Relaxed structures from a DFT study of an adlayer of OH on Si-terminated C49-TiSi2(021) (axes a < c < b)

They can include metastable forms and reference structures, such as a clean host or a free molecule. Learned potentials proposed many of the starting structures, and made any amorphous part.

A slab (H13O13Si60Ti30), relaxed in rev-vdW-DF2 with the first 50 atoms held:
116
Lattice="11.7086 0 0 -1.6479 11.592 0 0 0 25" pbc="T T F"
Si 1.822 2.099 6
Si 10.859 4.418 6
Si 8.188 6.736 6
Si 5.517 9.055 6
Si 2.845 11.373 6
Si 8.806 2.053 6.371
Si 6.135 4.371 6.371
Si 3.464 6.689 6.371
Si 0.793 9.008 6.371
Si 9.83 11.326 6.371
Ti 7.108 0.096 7.026
Ti 4.437 2.414 7.026
Ti 1.766 4.732 7.026
Ti -0.906 7.051 7.026
Ti 8.132 9.369 7.026
Ti 11.299 2.226 7.299
Ti 8.627 4.544 7.299
Ti 5.956 6.863 7.299
Ti 3.285 9.181 7.299
Ti 0.614 11.499 7.299
Si 9.6 0.269 7.954
Si 6.929 2.587 7.954
Si 4.258 4.906 7.954
Si 1.586 7.224 7.954
Si -1.085 9.543 7.954
Si 4.876 0.222 8.325
Si 2.205 2.541 8.325
Si -0.466 4.859 8.325
Si 8.571 7.177 8.325
Si 5.9 9.496 8.325
Si 0.732 0.844 9.162
Si 9.77 3.162 9.162
Si 7.098 5.481 9.162
Si 4.427 7.799 9.162
Si 1.756 10.117 9.162
Si 7.717 0.797 9.533
Si 5.045 3.115 9.533
Si 2.374 5.434 9.533
Si -0.297 7.752 9.533
Si 8.74 10.07 9.533
Ti 3.347 1.158 10.188
Ti 0.676 3.477 10.188
Ti 9.713 5.795 10.188
Ti 7.042 8.114 10.188
Ti 4.371 10.432 10.188
Ti 10.209 0.97 10.46
Ti 7.538 3.289 10.46
Ti 4.866 5.607 10.46
Ti 2.195 7.926 10.46
Ti -0.476 10.244 10.46
Si 5.836 1.345 11.123
Si 3.177 3.642 11.12
Si 0.516 5.979 11.11
Si 9.549 8.307 11.111
Si 6.862 10.624 11.116
Si 1.094 1.243 11.456
Si 10.129 3.597 11.469
Si 7.465 5.917 11.468
Si 4.834 8.213 11.457
Si 2.078 10.534 11.454
Si 8.69 1.949 12.34
Si 6.019 4.221 12.32
Si 3.404 6.577 12.366
Si 0.695 8.848 12.446
Si 9.655 11.183 12.37
Si 1.232 4.098 12.741
Si 10.366 6.463 12.794
Si 7.603 8.852 12.793
Si 4.919 11.093 12.755
Si 3.928 1.816 12.889
Ti 11.237 2.089 13.228
Ti 3.211 9.114 13.165
Ti 8.546 4.517 13.31
Ti 0.5 11.427 13.251
Ti 5.924 6.802 13.353
Ti 3.781 4.371 13.543
Ti 6.488 2.024 13.599
Ti 1.223 6.563 13.596
Ti 10.165 9.014 13.579
Ti 7.386 11.398 13.606
Si 8.415 7.019 14.144
Si 1.941 2.337 14.243
Si 10.999 4.523 14.215
Si 5.575 9.231 14.236
Si 2.964 11.455 14.213
Si 6.209 4.431 14.645
Si 9.279 2.578 14.885
O 8.034 1.253 15.047
O 2.777 5.609 14.998
O -0.672 10.643 15.01
Si 11.527 0.454 15.136
Si 3.985 7.114 15.068
Si 2.175 8.742 15.34
O 0.793 7.645 15.434
O 9.22 8.098 15.369
O 8.471 11.042 15.422
O 5.168 0.217 15.804
O -0.133 4.911 15.804
H 2.566 5.143 15.835
O 5.777 9.923 15.817
H 8.572 10.138 15.789
H -0.132 10.421 15.809
O 2.052 2.926 15.865
H 7.885 0.928 15.958
H 0.562 4.242 16.026
H 9.821 7.63 15.982
H 4.294 11.226 15.994
H 0.688 7.022 16.182
H 1.675 2.245 16.473
H 5.813 9.24 16.513
O 9.508 2.671 16.581
O 0.249 0.888 16.718
O 1.714 9.684 16.66
H 2.252 10.507 16.716
H 9.862 3.546 16.827
H 11.239 1.45 17.082

A slab (H13O13Si60Ti30), relaxed in rev-vdW-DF2 with the first 50 atoms held:
116
Lattice="11.7086 0 0 -1.6479 11.592 0 0 0 25" pbc="T T F"
Si 1.822 2.099 6
Si 10.859 4.418 6
Si 8.188 6.736 6
Si 5.517 9.055 6
Si 2.845 11.373 6
Si 8.806 2.053 6.371
Si 6.135 4.371 6.371
Si 3.464 6.689 6.371
Si 0.793 9.008 6.371
Si 9.83 11.326 6.371
Ti 7.108 0.096 7.026
Ti 4.437 2.414 7.026
Ti 1.766 4.732 7.026
Ti -0.906 7.051 7.026
Ti 8.132 9.369 7.026
Ti 11.299 2.226 7.299
Ti 8.627 4.544 7.299
Ti 5.956 6.863 7.299
Ti 3.285 9.181 7.299
Ti 0.614 11.499 7.299
Si 9.6 0.269 7.954
Si 6.929 2.587 7.954
Si 4.258 4.906 7.954
Si 1.586 7.224 7.954
Si -1.085 9.543 7.954
Si 4.876 0.222 8.325
Si 2.205 2.541 8.325
Si -0.466 4.859 8.325
Si 8.571 7.177 8.325
Si 5.9 9.496 8.325
Si 0.732 0.844 9.162
Si 9.77 3.162 9.162
Si 7.098 5.481 9.162
Si 4.427 7.799 9.162
Si 1.756 10.117 9.162
Si 7.717 0.797 9.533
Si 5.045 3.115 9.533
Si 2.374 5.434 9.533
Si -0.297 7.752 9.533
Si 8.74 10.07 9.533
Ti 3.347 1.158 10.188
Ti 0.676 3.477 10.188
Ti 9.713 5.795 10.188
Ti 7.042 8.114 10.188
Ti 4.371 10.432 10.188
Ti 10.209 0.97 10.46
Ti 7.538 3.289 10.46
Ti 4.866 5.607 10.46
Ti 2.195 7.926 10.46
Ti -0.476 10.244 10.46
Si 5.851 1.343 11.107
Si 3.17 3.663 11.11
Si 0.511 5.974 11.109
Si 9.546 8.309 11.104
Si 6.869 10.624 11.118
Si 2.083 10.529 11.444
Si 1.067 1.241 11.458
Si 10.119 3.579 11.475
Si 7.452 5.898 11.475
Si 4.829 8.201 11.461
Si 8.687 1.935 12.397
Si 5.997 4.187 12.358
Si 3.416 6.553 12.375
Si 0.688 8.857 12.421
Si 9.619 11.2 12.404
Si 3.929 1.81 12.703
Si 1.233 4.111 12.745
Si 4.919 11.079 12.685
Si 10.347 6.469 12.778
Si 7.6 8.828 12.772
Ti 3.216 9.133 13.184
Ti 0.497 11.422 13.229
Ti 11.258 2.124 13.294
Ti 8.539 4.502 13.304
Ti 5.91 6.772 13.375
Ti 3.728 4.315 13.649
Ti 1.225 6.603 13.553
Ti 10.162 9.009 13.574
Ti 6.442 1.942 13.693
Ti 7.331 11.35 13.705
Si 1.997 2.242 14.137
Si 8.405 7.007 14.15
Si 2.913 11.49 14.097
Si 5.554 9.194 14.153
Si 11.04 4.623 14.252
Si 6.228 4.393 14.68
Si 9.367 2.666 14.919
O 2.688 5.705 14.969
O -0.653 10.631 14.981
O 8.142 1.308 15.1
Si 3.955 7.147 15.114
Si 11.6 0.49 15.194
Si 2.138 8.735 15.346
O 5.376 0.746 15.418
O 2.852 3.098 15.417
O 0.741 7.653 15.394
O 9.225 8.089 15.375
O 5.997 10.186 15.523
O 8.558 11.056 15.492
H 6.044 0.143 15.811
H 3.549 2.555 15.837
H 2.38 5.25 15.783
H 8.768 10.14 15.776
H -0.086 10.401 15.761
O -0.3 5.091 15.876
H 9.852 7.606 15.95
H 8.096 0.93 16.001
H 0.581 7.001 16.112
H 6.548 9.726 16.184
H 10.966 4.457 16.484
O 9.617 2.908 16.618
O 0.438 0.813 16.747
O 1.591 9.653 16.668
H 2.13 10.441 16.859
H 8.869 3.379 17.03
H 0.053 1.628 17.113

A slab (H13O13Si60Ti30), relaxed in rev-vdW-DF2 with the first 50 atoms held:
116
Lattice="11.7086 0 0 -1.6479 11.592 0 0 0 25" pbc="T T F"
Si 1.822 2.099 6
Si 10.859 4.418 6
Si 8.188 6.736 6
Si 5.517 9.055 6
Si 2.845 11.373 6
Si 8.806 2.053 6.371
Si 6.135 4.371 6.371
Si 3.464 6.689 6.371
Si 0.793 9.008 6.371
Si 9.83 11.326 6.371
Ti 7.108 0.096 7.026
Ti 4.437 2.414 7.026
Ti 1.766 4.732 7.026
Ti -0.906 7.051 7.026
Ti 8.132 9.369 7.026
Ti 11.299 2.226 7.299
Ti 8.627 4.544 7.299
Ti 5.956 6.863 7.299
Ti 3.285 9.181 7.299
Ti 0.614 11.499 7.299
Si 9.6 0.269 7.954
Si 6.929 2.587 7.954
Si 4.258 4.906 7.954
Si 1.586 7.224 7.954
Si -1.085 9.543 7.954
Si 4.876 0.222 8.325
Si 2.205 2.541 8.325
Si -0.466 4.859 8.325
Si 8.571 7.177 8.325
Si 5.9 9.496 8.325
Si 0.732 0.844 9.162
Si 9.77 3.162 9.162
Si 7.098 5.481 9.162
Si 4.427 7.799 9.162
Si 1.756 10.117 9.162
Si 7.717 0.797 9.533
Si 5.045 3.115 9.533
Si 2.374 5.434 9.533
Si -0.297 7.752 9.533
Si 8.74 10.07 9.533
Ti 3.347 1.158 10.188
Ti 0.676 3.477 10.188
Ti 9.713 5.795 10.188
Ti 7.042 8.114 10.188
Ti 4.371 10.432 10.188
Ti 10.209 0.97 10.46
Ti 7.538 3.289 10.46
Ti 4.866 5.607 10.46
Ti 2.195 7.926 10.46
Ti -0.476 10.244 10.46
Si 5.851 1.339 11.101
Si 3.155 3.66 11.114
Si 0.515 5.975 11.117
Si 9.552 8.3 11.108
Si 6.873 10.627 11.11
Si 2.076 10.53 11.449
Si 1.081 1.251 11.453
Si 10.145 3.611 11.482
Si 7.459 5.876 11.49
Si 4.816 8.21 11.455
Si 8.723 1.942 12.365
Si 6.01 4.165 12.357
Si 3.375 6.594 12.377
Si 9.643 11.205 12.4
Si 0.707 8.847 12.461
Si 4.935 11.08 12.677
Si 3.917 1.861 12.752
Si 1.213 4.107 12.762
Si 10.358 6.437 12.764
Si 7.608 8.85 12.766
Ti 3.227 9.16 13.197
Ti 0.499 11.444 13.229
Ti 11.267 2.123 13.255
Ti 8.583 4.482 13.37
Ti 5.919 6.82 13.358
Ti 6.513 1.908 13.617
Ti 3.756 4.404 13.556
Ti 10.163 9.011 13.563
Ti 1.187 6.543 13.651
Ti 7.348 11.36 13.679
Si 8.433 7.03 14.118
Si 2.942 11.552 14.086
Si 2.005 2.341 14.234
Si 5.558 9.216 14.175
Si -0.601 4.699 14.393
Si 6.336 4.673 14.708
Si 9.451 2.631 14.959
O 2.738 5.632 15.008
O -0.619 10.664 15.006
Si 11.592 0.491 15.138
O 8.19 1.299 15.06
Si 3.998 7.098 15.099
O 5.439 0.886 15.373
O 4.914 3.895 15.395
O 9.248 8.094 15.362
Si 2.244 8.765 15.384
O 0.831 7.71 15.489
O 5.991 10.198 15.549
O 8.573 11.04 15.465
H 4.904 2.975 15.736
H 8.79 10.125 15.745
H 6.077 0.294 15.826
H 2.534 5.104 15.812
H -0.074 10.449 15.8
O 2.336 2.72 15.859
H 9.887 7.597 15.913
H 8.091 0.949 15.969
H 6.556 9.742 16.201
H 0.737 7.175 16.299
H 1.749 2.173 16.436
O 0.34 0.928 16.715
O 9.592 2.675 16.674
O 1.792 9.652 16.76
H 9.761 3.58 16.986
H 2.353 10.423 16.95
H 11.359 1.531 17.07

A slab (H13O13Si60Ti30), relaxed in rev-vdW-DF2 with the first 50 atoms held:
116
Lattice="11.7086 0 0 -1.6479 11.592 0 0 0 25" pbc="T T F"
Si 1.822 2.099 6
Si 10.859 4.418 6
Si 8.188 6.736 6
Si 5.517 9.055 6
Si 2.845 11.373 6
Si 8.806 2.053 6.371
Si 6.135 4.371 6.371
Si 3.464 6.689 6.371
Si 0.793 9.008 6.371
Si 9.83 11.326 6.371
Ti 7.108 0.096 7.026
Ti 4.437 2.414 7.026
Ti 1.766 4.732 7.026
Ti -0.906 7.051 7.026
Ti 8.132 9.369 7.026
Ti 11.299 2.226 7.299
Ti 8.627 4.544 7.299
Ti 5.956 6.863 7.299
Ti 3.285 9.181 7.299
Ti 0.614 11.499 7.299
Si 9.6 0.269 7.954
Si 6.929 2.587 7.954
Si 4.258 4.906 7.954
Si 1.586 7.224 7.954
Si -1.085 9.543 7.954
Si 4.876 0.222 8.325
Si 2.205 2.541 8.325
Si -0.466 4.859 8.325
Si 8.571 7.177 8.325
Si 5.9 9.496 8.325
Si 0.732 0.844 9.162
Si 9.77 3.162 9.162
Si 7.098 5.481 9.162
Si 4.427 7.799 9.162
Si 1.756 10.117 9.162
Si 7.717 0.797 9.533
Si 5.045 3.115 9.533
Si 2.374 5.434 9.533
Si -0.297 7.752 9.533
Si 8.74 10.07 9.533
Ti 3.347 1.158 10.188
Ti 0.676 3.477 10.188
Ti 9.713 5.795 10.188
Ti 7.042 8.114 10.188
Ti 4.371 10.432 10.188
Ti 10.209 0.97 10.46
Ti 7.538 3.289 10.46
Ti 4.866 5.607 10.46
Ti 2.195 7.926 10.46
Ti -0.476 10.244 10.46
Si 5.841 1.346 11.126
Si 3.175 3.651 11.13
Si 0.518 5.977 11.126
Si 9.571 8.3 11.104
Si 6.854 10.648 11.119
Si 1.093 1.251 11.466
Si 10.142 3.604 11.469
Si 7.468 5.895 11.453
Si 4.776 8.207 11.453
Si 2.114 10.517 11.497
Si 8.677 1.958 12.374
Si 6.016 4.242 12.384
Si 3.374 6.527 12.386
Si 9.66 11.217 12.364
Si 0.712 8.835 12.505
Si 3.904 1.764 12.73
Si 7.634 8.828 12.681
Si 1.23 4.105 12.751
Si 10.354 6.468 12.788
Si 4.88 11.125 12.789
Ti 5.931 6.819 13.228
Ti 11.222 2.169 13.252
Ti 8.602 4.53 13.266
Ti 3.281 9.104 13.327
Ti 0.51 11.404 13.292
Ti 6.413 2.045 13.642
Ti 10.071 9.061 13.596
Ti 7.412 11.355 13.645
Ti 3.766 4.271 13.685
Ti 1.194 6.541 13.666
Si 1.903 2.224 14.146
Si 8.396 7.002 14.115
Si 5.734 9.255 14.115
Si 4.695 0.092 14.376
Si -0.579 4.684 14.354
Si 9.217 2.715 14.924
Si 6.661 5.012 14.926
Si 11.269 0.212 14.969
Si 4.15 7.13 14.997
O -0.723 10.599 14.963
O 8.007 1.365 15.116
O 5.504 3.589 15.111
O 2.904 5.792 15.074
Si 1.911 9.012 15.264
O 2.773 3.083 15.411
O 9.185 8.018 15.358
O 6.598 9.984 15.445
O 0.85 7.675 15.5
H 3.397 2.432 15.801
H 8.543 8.598 15.823
H -0.276 10.442 15.834
H 7.796 1.159 16.047
H 2.645 5.48 15.966
H 5.358 3.406 16.06
H 0.094 7.649 16.114
H 6.011 10.328 16.144
O 11.338 0.393 16.642
O 9.457 2.763 16.63
O 6.725 5.292 16.617
O 1.367 9.848 16.631
O 4.402 7.283 16.657
H 1.838 10.701 16.727
H 10.773 1.141 16.932
H 10.095 3.467 16.851
H 5.219 6.82 16.938
H 7.568 5.028 17.026

A slab (H15O15Si60Ti30), relaxed in rev-vdW-DF2 with the first 50 atoms held:
120
Lattice="11.7086 0 0 -1.6479 11.592 0 0 0 25" pbc="T T F"
Si 1.822 2.099 6
Si 10.859 4.418 6
Si 8.188 6.736 6
Si 5.517 9.055 6
Si 2.845 11.373 6
Si 8.806 2.053 6.371
Si 6.135 4.371 6.371
Si 3.464 6.689 6.371
Si 0.793 9.008 6.371
Si 9.83 11.326 6.371
Ti 7.108 0.096 7.026
Ti 4.437 2.414 7.026
Ti 1.766 4.732 7.026
Ti -0.906 7.051 7.026
Ti 8.132 9.369 7.026
Ti 11.299 2.226 7.299
Ti 8.627 4.544 7.299
Ti 5.956 6.863 7.299
Ti 3.285 9.181 7.299
Ti 0.614 11.499 7.299
Si 9.6 0.269 7.954
Si 6.929 2.587 7.954
Si 4.258 4.906 7.954
Si 1.586 7.224 7.954
Si -1.085 9.543 7.954
Si 4.876 0.222 8.325
Si 2.205 2.541 8.325
Si -0.466 4.859 8.325
Si 8.571 7.177 8.325
Si 5.9 9.496 8.325
Si 0.732 0.844 9.162
Si 9.77 3.162 9.162
Si 7.098 5.481 9.162
Si 4.427 7.799 9.162
Si 1.756 10.117 9.162
Si 7.717 0.797 9.533
Si 5.045 3.115 9.533
Si 2.374 5.434 9.533
Si -0.297 7.752 9.533
Si 8.74 10.07 9.533
Ti 3.347 1.158 10.188
Ti 0.676 3.477 10.188
Ti 9.713 5.795 10.188
Ti 7.042 8.114 10.188
Ti 4.371 10.432 10.188
Ti 10.209 0.97 10.46
Ti 7.538 3.289 10.46
Ti 4.866 5.607 10.46
Ti 2.195 7.926 10.46
Ti -0.476 10.244 10.46
Si 5.835 1.348 11.112
Si 3.179 3.651 11.102
Si 0.525 5.981 11.122
Si 9.552 8.315 11.107
Si 6.862 10.63 11.12
Si 1.072 1.239 11.457
Si 10.112 3.563 11.453
Si 7.464 5.903 11.466
Si 4.814 8.194 11.45
Si 2.065 10.516 11.455
Si 8.663 1.925 12.39
Si 6.05 4.209 12.358
Si 3.373 6.563 12.4
Si 9.614 11.198 12.409
Si 0.707 8.825 12.49
Si 1.272 4.087 12.715
Si 4.896 11.098 12.682
Si 3.897 1.808 12.752
Si 10.362 6.484 12.759
Si 7.613 8.847 12.764
Ti 11.233 2.113 13.249
Ti 3.232 9.121 13.186
Ti 8.578 4.505 13.276
Ti 5.937 6.814 13.322
Ti 0.477 11.431 13.25
Ti 3.836 4.333 13.547
Ti 10.158 9.019 13.58
Ti 6.391 1.978 13.683
Ti 1.201 6.503 13.734
Ti 7.306 11.367 13.711
Si 11.004 4.536 14.112
Si 8.411 7.007 14.122
Si 5.57 9.213 14.13
Si 2.89 11.467 14.124
Si 1.974 2.324 14.229
Si 9.342 2.711 14.938
Si 6.642 4.797 14.94
O -0.681 10.668 15.025
O 8.098 1.365 15.089
O 5.37 3.477 15.056
O 2.93 5.57 15.061
Si 4.128 7.067 15.102
Si 11.547 0.524 15.157
O 5.432 0.645 15.434
O 9.204 8.065 15.38
Si 2.41 8.745 15.448
O 0.134 5.214 15.484
O 0.96 7.763 15.533
O 5.979 10.223 15.505
O 8.526 11.085 15.512
H 6.152 0.025 15.696
O 2.155 2.923 15.85
H 0.715 4.497 15.837
H 8.751 10.168 15.778
H -0.149 10.46 15.824
H 2.743 5.106 15.905
H 8.017 1.06 16.015
H 5.135 3.16 15.951
H 9.804 7.572 15.973
H 6.531 9.792 16.182
H 0.8 7.204 16.318
H 1.697 2.284 16.45
O 9.594 2.84 16.629
O 6.844 4.97 16.624
O 0.325 0.968 16.729
O 2.119 9.595 16.876
H 9.069 3.559 17.028
H 6.398 5.761 16.976
H 2.648 10.404 16.983
H 11.36 1.574 17.105

A slab (H15O15Si60Ti30), relaxed in rev-vdW-DF2 with the first 50 atoms held:
120
Lattice="11.7086 0 0 -1.6479 11.592 0 0 0 25" pbc="T T F"
Si 1.822 2.099 6
Si 10.859 4.418 6
Si 8.188 6.736 6
Si 5.517 9.055 6
Si 2.845 11.373 6
Si 8.806 2.053 6.371
Si 6.135 4.371 6.371
Si 3.464 6.689 6.371
Si 0.793 9.008 6.371
Si 9.83 11.326 6.371
Ti 7.108 0.096 7.026
Ti 4.437 2.414 7.026
Ti 1.766 4.732 7.026
Ti -0.906 7.051 7.026
Ti 8.132 9.369 7.026
Ti 11.299 2.226 7.299
Ti 8.627 4.544 7.299
Ti 5.956 6.863 7.299
Ti 3.285 9.181 7.299
Ti 0.614 11.499 7.299
Si 9.6 0.269 7.954
Si 6.929 2.587 7.954
Si 4.258 4.906 7.954
Si 1.586 7.224 7.954
Si -1.085 9.543 7.954
Si 4.876 0.222 8.325
Si 2.205 2.541 8.325
Si -0.466 4.859 8.325
Si 8.571 7.177 8.325
Si 5.9 9.496 8.325
Si 0.732 0.844 9.162
Si 9.77 3.162 9.162
Si 7.098 5.481 9.162
Si 4.427 7.799 9.162
Si 1.756 10.117 9.162
Si 7.717 0.797 9.533
Si 5.045 3.115 9.533
Si 2.374 5.434 9.533
Si -0.297 7.752 9.533
Si 8.74 10.07 9.533
Ti 3.347 1.158 10.188
Ti 0.676 3.477 10.188
Ti 9.713 5.795 10.188
Ti 7.042 8.114 10.188
Ti 4.371 10.432 10.188
Ti 10.209 0.97 10.46
Ti 7.538 3.289 10.46
Ti 4.866 5.607 10.46
Ti 2.195 7.926 10.46
Ti -0.476 10.244 10.46
Si 5.837 1.345 11.112
Si 3.176 3.645 11.111
Si 0.519 5.977 11.112
Si 9.549 8.31 11.113
Si 6.859 10.625 11.12
Si 1.085 1.245 11.458
Si 10.131 3.587 11.463
Si 7.468 5.915 11.478
Si 4.825 8.21 11.454
Si 2.076 10.527 11.454
Si 8.678 1.949 12.349
Si 6.038 4.237 12.346
Si 3.405 6.562 12.372
Si 0.692 8.845 12.447
Si 9.646 11.187 12.372
Si 3.915 1.794 12.798
Si 1.257 4.097 12.756
Si 10.375 6.467 12.79
Si 7.602 8.859 12.799
Si 4.905 11.107 12.758
Ti 11.231 2.101 13.239
Ti 3.213 9.108 13.172
Ti 0.486 11.418 13.243
Ti 8.582 4.503 13.297
Ti 5.917 6.828 13.338
Ti 3.824 4.329 13.542
Ti 6.437 2.049 13.597
Ti 1.234 6.571 13.596
Ti 10.158 9.017 13.577
Ti 7.379 11.41 13.61
Si 8.417 7.009 14.129
Si 1.969 2.316 14.241
Si 11.034 4.54 14.22
Si 5.576 9.256 14.243
Si 2.927 11.454 14.201
Si 9.248 2.614 14.908
Si 6.55 4.767 14.927
O 2.85 5.563 15.031
O -0.693 10.635 15.008
Si 11.516 0.456 15.135
O 8.008 1.287 15.068
O 5.357 3.407 15.054
Si 4.023 7.077 15.07
O 9.225 8.056 15.379
Si 2.223 8.704 15.371
O 8.451 11.056 15.432
O 0.835 7.609 15.459
O 5.159 0.28 15.776
O -0.127 4.901 15.832
O 5.754 9.938 15.835
H 8.537 10.159 15.816
H -0.158 10.409 15.808
O 2.121 2.853 15.882
H 2.627 5.125 15.879
H 9.873 7.579 15.935
H 7.889 0.947 15.979
H 5.124 3.11 15.958
H 4.285 11.29 15.973
H 0.563 4.232 16.058
H 0.725 6.968 16.192
H 1.674 2.189 16.463
H 5.684 9.253 16.526
O 9.518 2.677 16.598
O 6.609 4.912 16.612
O 0.248 0.887 16.718
O 1.761 9.649 16.689
H 2.274 10.486 16.73
H 9.868 3.553 16.85
H 7.062 5.714 16.918
H 11.24 1.453 17.081

A slab (H15O15Si60Ti30), relaxed in rev-vdW-DF2 with the first 50 atoms held:
120
Lattice="11.7086 0 0 -1.6479 11.592 0 0 0 25" pbc="T T F"
Si 1.822 2.099 6
Si 10.859 4.418 6
Si 8.188 6.736 6
Si 5.517 9.055 6
Si 2.845 11.373 6
Si 8.806 2.053 6.371
Si 6.135 4.371 6.371
Si 3.464 6.689 6.371
Si 0.793 9.008 6.371
Si 9.83 11.326 6.371
Ti 7.108 0.096 7.026
Ti 4.437 2.414 7.026
Ti 1.766 4.732 7.026
Ti -0.906 7.051 7.026
Ti 8.132 9.369 7.026
Ti 11.299 2.226 7.299
Ti 8.627 4.544 7.299
Ti 5.956 6.863 7.299
Ti 3.285 9.181 7.299
Ti 0.614 11.499 7.299
Si 9.6 0.269 7.954
Si 6.929 2.587 7.954
Si 4.258 4.906 7.954
Si 1.586 7.224 7.954
Si -1.085 9.543 7.954
Si 4.876 0.222 8.325
Si 2.205 2.541 8.325
Si -0.466 4.859 8.325
Si 8.571 7.177 8.325
Si 5.9 9.496 8.325
Si 0.732 0.844 9.162
Si 9.77 3.162 9.162
Si 7.098 5.481 9.162
Si 4.427 7.799 9.162
Si 1.756 10.117 9.162
Si 7.717 0.797 9.533
Si 5.045 3.115 9.533
Si 2.374 5.434 9.533
Si -0.297 7.752 9.533
Si 8.74 10.07 9.533
Ti 3.347 1.158 10.188
Ti 0.676 3.477 10.188
Ti 9.713 5.795 10.188
Ti 7.042 8.114 10.188
Ti 4.371 10.432 10.188
Ti 10.209 0.97 10.46
Ti 7.538 3.289 10.46
Ti 4.866 5.607 10.46
Ti 2.195 7.926 10.46
Ti -0.476 10.244 10.46
Si 5.842 1.342 11.109
Si 3.184 3.644 11.11
Si 0.493 5.986 11.121
Si 9.554 8.311 11.143
Si 6.872 10.612 11.125
Si 10.137 3.587 11.448
Si 1.082 1.23 11.462
Si 7.466 5.929 11.485
Si 4.822 8.185 11.45
Si 2.102 10.536 11.464
Si 8.677 1.939 12.321
Si 6.029 4.248 12.33
Si 3.346 6.526 12.356
Si 0.703 8.848 12.406
Si 9.646 11.194 12.399
Si 1.294 4.119 12.719
Si 3.907 1.795 12.783
Si 10.219 6.476 12.84
Si 7.646 8.848 12.796
Si 4.908 11.096 12.763
Ti 11.23 2.144 13.235
Ti 8.557 4.451 13.23
Ti 3.233 9.069 13.197
Ti 0.5 11.411 13.26
Ti 5.946 6.815 13.373
Ti 6.439 2.049 13.565
Ti 3.85 4.315 13.562
Ti 1.103 6.586 13.627
Ti 7.364 11.429 13.62
Ti 10.215 9.019 13.653
Si 11.038 4.552 14.109
Si 1.96 2.314 14.208
Si 5.618 9.252 14.222
Si 2.965 11.499 14.203
Si 8.395 7.05 14.534
Si 3.625 6.784 14.688
Si 9.251 2.655 14.902
Si 6.545 4.705 14.898
O 7.976 1.312 15.027
O 5.324 3.379 15.023
Si 1.714 9.108 15.031
O -0.756 10.803 15.041
O 0.278 8.065 15.134
Si 11.449 0.584 15.175
O 0.24 5.345 15.393
O 9.011 8.62 15.393
O 8.395 11.184 15.46
H 8.562 10.214 15.634
O 5.093 0.206 15.837
O 2.252 2.901 15.792
H 0.929 4.74 15.755
O 5.733 9.961 15.798
H 7.882 0.892 15.907
H 5.047 3.108 15.923
H 9.29 5.433 15.887
H -0.223 10.596 15.857
O 8.943 6.336 16.045
H 0.103 7.568 15.963
H 4.21 11.21 16.046
H 9.456 8.274 16.194
H 1.746 2.352 16.436
H 6.022 9.334 16.485
O 1.376 9.86 16.51
O 9.48 2.826 16.589
O 6.733 4.745 16.583
O 0.206 1.058 16.732
H 2.021 10.587 16.675
H 7.362 5.463 16.81
H 8.723 3.254 17.035
H 11.245 1.672 17.102

A slab (H15O15Si60Ti30), relaxed in rev-vdW-DF2 with the first 50 atoms held:
120
Lattice="11.7086 0 0 -1.6479 11.592 0 0 0 25" pbc="T T F"
Si 1.822 2.099 6
Si 10.859 4.418 6
Si 8.188 6.736 6
Si 5.517 9.055 6
Si 2.845 11.373 6
Si 8.806 2.053 6.371
Si 6.135 4.371 6.371
Si 3.464 6.689 6.371
Si 0.793 9.008 6.371
Si 9.83 11.326 6.371
Ti 7.108 0.096 7.026
Ti 4.437 2.414 7.026
Ti 1.766 4.732 7.026
Ti -0.906 7.051 7.026
Ti 8.132 9.369 7.026
Ti 11.299 2.226 7.299
Ti 8.627 4.544 7.299
Ti 5.956 6.863 7.299
Ti 3.285 9.181 7.299
Ti 0.614 11.499 7.299
Si 9.6 0.269 7.954
Si 6.929 2.587 7.954
Si 4.258 4.906 7.954
Si 1.586 7.224 7.954
Si -1.085 9.543 7.954
Si 4.876 0.222 8.325
Si 2.205 2.541 8.325
Si -0.466 4.859 8.325
Si 8.571 7.177 8.325
Si 5.9 9.496 8.325
Si 0.732 0.844 9.162
Si 9.77 3.162 9.162
Si 7.098 5.481 9.162
Si 4.427 7.799 9.162
Si 1.756 10.117 9.162
Si 7.717 0.797 9.533
Si 5.045 3.115 9.533
Si 2.374 5.434 9.533
Si -0.297 7.752 9.533
Si 8.74 10.07 9.533
Ti 3.347 1.158 10.188
Ti 0.676 3.477 10.188
Ti 9.713 5.795 10.188
Ti 7.042 8.114 10.188
Ti 4.371 10.432 10.188
Ti 10.209 0.97 10.46
Ti 7.538 3.289 10.46
Ti 4.866 5.607 10.46
Ti 2.195 7.926 10.46
Ti -0.476 10.244 10.46
Si 5.842 1.344 11.112
Si 3.166 3.65 11.149
Si 0.511 5.954 11.104
Si 9.545 8.322 11.104
Si 6.858 10.621 11.117
Si 10.153 3.597 11.444
Si 7.473 5.913 11.446
Si 1.079 1.261 11.488
Si 4.791 8.202 11.453
Si 2.109 10.534 11.472
Si 8.696 1.958 12.33
Si 6.038 4.239 12.326
Si 0.673 8.847 12.331
Si 3.372 6.52 12.351
Si 9.683 11.239 12.465
Si 10.339 6.49 12.714
Si 3.929 1.796 12.809
Si 7.627 8.855 12.793
Si 4.898 11.102 12.781
Si 1.304 4.152 12.901
Ti 8.6 4.508 13.199
Ti 11.225 2.247 13.319
Ti 5.969 6.807 13.277
Ti 3.191 9.078 13.28
Ti 0.529 11.378 13.268
Ti 1.142 6.704 13.48
Ti 7.371 11.406 13.543
Ti 6.457 2.062 13.577
Ti 3.871 4.332 13.601
Ti 10.164 8.994 13.599
Si 8.406 6.967 14.1
Si 5.679 9.305 14.239
Si 2.016 2.244 14.278
Si -0.66 4.752 14.267
Si 2.977 11.482 14.252
Si 3.965 7.016 14.701
Si 9.177 2.714 14.915
Si 6.655 4.832 14.876
O -0.042 9.905 14.984
O 7.994 1.32 15.056
O 5.464 3.45 15.05
Si 11.321 0.753 15.155
Si 1.571 9.066 15.215
O 8.566 11.017 15.323
O 3.236 5.554 15.42
O 9.288 7.842 15.376
O 0.944 7.437 15.464
H 2.318 5.681 15.739
O 5.235 0.251 15.829
H -0.332 10.405 15.796
O -0.576 5.211 15.938
H 9.874 7.213 15.85
O 5.807 9.781 15.906
H 7.758 1.054 15.968
O 2.367 2.396 15.972
H 5.207 3.187 15.958
H 4.324 11.211 16.007
H 0.293 7.096 16.113
H 8.307 10.574 16.153
H 2.212 3.286 16.336
O 0.518 0.368 16.521
H 10.603 4.565 16.466
H 5.466 9.078 16.493
H 1.24 1.036 16.643
O 9.261 3.104 16.577
O 6.914 4.88 16.579
H 8.5 3.683 16.824
O 1.804 9.525 16.807
H 7.037 5.785 16.913
H 2.338 10.34 16.884
